Relaxed point defects in BiSb3S6 (P21/m)

Each is one defect in a periodic cell, named by the atoms that it adds and removes. Nearby atoms may have rearranged, and its site needn't be the most stable one. Unless it was free, the lattice is the bulk crystal's, which may come from another functional.

S in place of one Sb atom (Bi6S37Sb17, charge +1), relaxed in r2SCAN+rVV10:
60
Lattice="-11.3078 0 -0.3765 2.4334 0 -11.3329 0 -11.6029 0" pbc="T T T"
Bi -6.815 -10.635 -11.377
Bi -6.92 -6.773 -11.444
Bi -6.919 -2.898 -11.437
S -4.654 -8.699 -11.045
S -4.526 -4.831 -11
S -4.656 -0.984 -11.042
S 1.755 -10.63 -10.064
S 1.652 -6.775 -10.024
S 1.652 -2.884 -10.02
S -2.24 -10.63 -9.885
Sb -2.853 -6.765 -9.784
Sb -2.863 -2.882 -9.79
S -1.217 -8.985 -9.133
S -6.987 -8.703 -9.05
S -6.99 -4.838 -9.074
S -1.235 -4.83 -9.136
S -6.993 -0.97 -9.053
S -1.213 -0.685 -9.14
Sb -9.262 -8.741 -8.183
Sb -9.253 -4.859 -8.174
Sb -9.268 -0.972 -8.183
Sb -5.992 -10.643 -6.904
Sb -6.016 -6.776 -6.906
Sb -6.017 -2.905 -6.902
S -8.581 -10.661 -6.511
S -2.989 -10.639 -6.486
S -8.583 -6.797 -6.524
S -2.943 -6.774 -6.478
S -8.584 -2.923 -6.526
S -2.937 -2.899 -6.48
S -5.935 -8.698 -5.24
S -0.327 -8.687 -5.186
S -5.921 -4.837 -5.239
S -0.309 -4.814 -5.167
S -5.938 -0.978 -5.236
S -0.325 -0.944 -5.182
Sb -2.912 -8.705 -4.826
Sb -2.884 -4.835 -4.828
Sb -2.916 -0.962 -4.83
Sb 0.361 -10.621 -3.586
Sb 0.365 -6.734 -3.502
Sb 0.37 -2.899 -3.491
S -7.792 -10.643 -2.569
S -1.897 -10.636 -2.609
S -1.901 -6.777 -2.618
S -7.732 -6.729 -2.56
S -7.727 -2.95 -2.564
S -1.896 -2.896 -2.613
Sb -6.209 -8.708 -1.996
Sb -6.09 -4.84 -2.004
Sb -6.206 -0.98 -1.993
S -10.514 -8.702 -1.665
S -10.514 -0.988 -1.672
S -10.6 -4.842 -1.65
S -4.21 -10.636 -0.56
S -4.233 -6.826 -0.637
S -4.239 -2.842 -0.643
Bi -1.805 -8.698 -0.366
Bi -1.805 -0.978 -0.365
Bi -2.1 -4.839 -0.174

Bi in place of one S atom (Bi7S35Sb18, charge -1), relaxed in r2SCAN+rVV10:
60
Lattice="-11.3078 0 -0.3765 2.4334 0 -11.3329 0 -11.6029 0" pbc="T T T"
Bi -6.85 -10.645 -11.493
Bi -6.88 -6.777 -11.436
Bi -6.879 -2.91 -11.437
S -4.594 -8.726 -11.08
S -4.59 -0.956 -11.085
S -4.619 -4.843 -11.049
Sb -2.788 -10.631 -9.965
S 1.736 -10.628 -10.025
S 1.735 -6.77 -10.03
S 1.736 -2.894 -10.038
Sb -2.691 -6.756 -9.703
Sb -2.687 -2.901 -9.699
S -1.141 -8.705 -9.196
S -1.133 -0.956 -9.199
S -1.117 -4.834 -9.091
S -6.924 -8.745 -8.994
S -6.976 -4.84 -9.031
S -6.92 -0.931 -9.003
Sb -9.254 -8.787 -8.185
Sb -9.264 -4.851 -8.197
Sb -9.242 -0.923 -8.182
Sb -5.906 -10.642 -6.953
Sb -6.06 -6.771 -6.9
Sb -6.046 -2.905 -6.9
Bi -2.733 -10.646 -6.796
S -8.791 -10.658 -6.491
S -8.6 -6.792 -6.517
S -8.59 -2.916 -6.516
S -2.979 -6.722 -6.395
S -2.979 -2.957 -6.405
S -5.957 -8.685 -5.225
S -5.943 -4.833 -5.22
S -5.959 -0.99 -5.228
S -0.415 -8.638 -5.132
S -0.334 -4.818 -5.133
S -0.408 -1.012 -5.129
Sb -2.951 -4.837 -4.755
Sb -3.08 -8.607 -4.714
Sb -3.069 -1.066 -4.719
Sb 0.366 -10.63 -3.644
Sb 0.398 -6.759 -3.516
Sb 0.407 -2.903 -3.5
S -7.735 -10.638 -2.614
S -1.84 -10.645 -2.612
S -7.746 -6.767 -2.57
S -7.74 -2.912 -2.573
S -1.806 -6.728 -2.514
S -1.804 -2.951 -2.503
Sb -6.144 -8.698 -2.051
Sb -6.142 -0.987 -2.054
Sb -6.137 -4.846 -1.985
S -10.518 -8.712 -1.656
S -10.517 -0.983 -1.651
S -10.49 -4.846 -1.608
S -4.184 -10.642 -0.837
S -4.238 -6.763 -0.657
S -4.234 -2.907 -0.654
Bi -1.924 -8.692 -0.303
Bi -1.916 -4.834 -0.269
Bi -1.94 -0.984 -0.31

Sb in place of one S atom (Bi6S35Sb19, charge -1), relaxed in r2SCAN+rVV10:
60
Lattice="-11.3078 0 -0.3765 2.4334 0 -11.3329 0 -11.6029 0" pbc="T T T"
Bi -6.849 -10.643 -11.482
Bi -6.878 -6.785 -11.437
Bi -6.874 -2.901 -11.442
S -4.6 -8.726 -11.074
S -4.612 -4.843 -11.055
S -4.597 -0.959 -11.077
S 1.729 -2.9 -10.05
S 1.727 -10.629 -10.035
S 1.729 -6.764 -10.04
Sb -2.728 -10.634 -9.872
Sb -2.697 -6.756 -9.712
Sb -2.694 -2.904 -9.709
S -1.117 -8.693 -9.185
S -1.113 -0.971 -9.186
S -1.12 -4.835 -9.105
S -6.933 -8.735 -9.018
S -6.976 -4.838 -9.045
S -6.929 -0.942 -9.023
Sb -9.248 -8.786 -8.183
Sb -9.265 -4.852 -8.211
Sb -9.239 -0.926 -8.183
Sb -5.904 -10.642 -6.893
Sb -6.058 -6.775 -6.898
Sb -6.048 -2.904 -6.897
Sb -2.866 -10.642 -6.742
S -8.808 -10.66 -6.489
S -8.603 -6.791 -6.525
S -8.595 -2.92 -6.524
S -2.975 -6.729 -6.417
S -2.976 -2.95 -6.42
S -5.97 -8.675 -5.211
S -0.393 -8.637 -5.15
S -5.95 -4.835 -5.226
S -5.972 -0.997 -5.214
S -0.324 -4.819 -5.143
S -0.387 -1.006 -5.144
Sb -2.921 -4.838 -4.767
Sb -3.014 -8.623 -4.731
Sb -3.005 -1.045 -4.734
Sb 0.365 -10.626 -3.625
Sb 0.4 -6.76 -3.51
Sb 0.407 -2.896 -3.497
S -7.735 -10.641 -2.607
S -1.858 -10.644 -2.639
S -7.739 -6.771 -2.575
S -7.734 -2.91 -2.579
S -1.82 -6.732 -2.54
S -1.818 -2.946 -2.532
Sb -6.143 -8.705 -2.035
Sb -6.138 -4.848 -1.998
Sb -6.141 -0.983 -2.037
S -10.526 -8.715 -1.661
S -10.525 -0.978 -1.66
S -10.496 -4.847 -1.625
S -4.178 -10.639 -0.786
S -4.236 -6.766 -0.661
S -4.231 -2.906 -0.658
Bi -1.953 -8.696 -0.284
Bi -1.91 -4.835 -0.277
Bi -1.962 -0.98 -0.291
